Relaxed structures from a DFT study of the aqueous cleavage of the Si-O bond of Si(OH)3-OZr(OH)3 (a cluster model of a silicate of Zr) by HF with H3O⁺; 3 further explicit waters, its parts already together

They can include metastable forms and fragments. Learned potentials proposed many of the starting structures.

The reactants' complex (1 F, 16 H, 11 O, 1 Si and 1 Zr atoms, charge +1, singlet), relaxed in B3LYP-D4 in a continuum of water:
30
pbc="F F F"
O -0.657 -2.338 -0.407
Zr 1.056 -1.09 0.082
O 2.196 -2.233 1.168
O 2.522 0.555 0.06
O -0.081 -0.195 1.419
Si -1.234 0.841 1.907
O -1.26 2.139 0.886
O -0.903 1.523 3.355
O -2.673 0.073 1.962
F -2.867 -1.31 -0.239
O 1.366 2.872 0.218
O -2.114 0.869 -1.42
O 2.079 -2.103 -1.682
O 0.382 0.117 -1.686
H -1.623 -1.938 -0.347
H 3.012 -2.751 1.138
H 3.264 0.516 0.685
H 0.418 2.691 0.423
H -0.77 0.952 4.126
H -0.571 0.445 -1.672
H 0.934 0.837 -2.03
H -0.619 -2.948 -1.16
H 1.359 3.358 -0.622
H -1.628 1.917 -0.001
H -2.65 1.164 -2.171
H -2.533 0.034 -1.067
H 2.552 -2.948 -1.609
H 1.77 -2.021 -2.6
H -2.848 -0.52 1.179
H 2.122 1.49 0.105

The products' complex (1 F, 16 H, 11 O, 1 Si and 1 Zr atoms, charge +1, singlet), relaxed in B3LYP-D4 in a continuum of water:
30
pbc="F F F"
O 1.097 -1.423 2.437
Zr 0.446 -0.337 0.962
O 0.225 1.507 1.783
O -1.7 -0.741 1.721
O 2.162 0.051 -0.043
Si 1.471 3.45 -0.887
O 1.316 3.663 0.709
O 2.525 2.317 -1.343
O 0.029 3.079 -1.592
F 2 4.844 -1.477
O -1.979 -3.408 1.283
O -0.702 -1.527 -2.685
O -0.676 0.474 -0.85
O 0.045 -2.27 -0.166
H -0.054 -1.541 -3.407
H -0.502 1.742 2.378
H -1.967 -1.692 1.649
H -1.783 -4.024 2.007
H 2.443 1.423 -0.887
H -0.637 -2.843 0.261
H -0.215 -2.177 -1.115
H 1.233 -2.207 2.981
H -2.764 -3.77 0.841
H 0.9 2.887 1.198
H -1.535 -1.837 -3.077
H 3.009 -0.342 0.215
H -0.493 1.388 -1.167
H -0.737 -0.112 -1.643
H -0.739 3.645 -1.416
H -2.417 -0.219 1.328

An intermediate (1 F, 16 H, 11 O, 1 Si and 1 Zr atoms, charge +1, singlet), relaxed in B3LYP-D4 in a continuum of water:
30
pbc="F F F"
O 0.773 -0.735 -2.444
Zr 0.16 -1.206 -0.369
O -0.529 -2.981 -0.859
O 2.231 -1.944 0.221
O -1.344 -0.028 -0.328
Si -2.043 1.426 0.312
O -1.781 0.846 1.887
O -0.793 2.33 -0.434
O -3.503 1.195 -0.478
F -2.681 2.89 0.966
O 2.458 -1.271 2.818
O 0.008 1.689 -3.002
O 1.345 0.758 -0.061
O -0.092 -1.168 1.839
H 0.555 -1.365 -3.149
H -1.341 -3.38 -1.199
H 2.452 -2.87 0.033
H 2.715 -1.921 3.492
H -0.83 3.282 -0.257
H 0.727 -1.124 2.388
H -0.696 -0.402 2.069
H 0.486 0.191 -2.751
H 2.942 -0.459 3.04
H -2.021 1.456 2.599
H -0.354 1.977 -2.129
H -0.738 1.737 -3.619
H 2.17 0.936 -0.536
H 0.735 1.526 -0.211
H -3.508 0.379 -0.999
H 2.497 -1.764 1.162

An intermediate (1 F, 16 H, 11 O, 1 Si and 1 Zr atoms, charge +1, singlet), relaxed in B3LYP-D4 in a continuum of water:
30
pbc="F F F"
O 2.522 0.852 0.848
Zr 1.563 -0.316 -0.759
O 2.683 -1.917 -0.747
O 2.36 0.725 -2.217
O -0.112 1.14 -0.618
Si -1.86 1.228 -0.177
O -1.832 2.839 -0.598
O -2.151 0.022 -1.313
O -1.43 0.739 1.387
F -3.515 1.286 0.256
O -0.379 -3.491 -0.041
O 0.835 1.864 2.54
O 0.479 -1.122 1.081
O -0.031 -1.439 -1.808
H 1.905 1.293 1.529
H 2.755 -2.836 -0.46
H 2.266 1.591 -2.636
H -1.266 -3.859 0.101
H -3.059 -0.313 -1.346
H -0.904 -0.95 -1.742
H -0.186 -2.31 -1.363
H 3.197 1.504 0.599
H 0.222 -4.253 -0.015
H -2.677 3.3 -0.494
H 0.792 2.833 2.515
H -0.028 1.554 2.178
H 0.113 -2.02 0.894
H -0.279 -0.551 1.365
H -2.177 0.61 1.991
H 0.196 1.998 -0.95
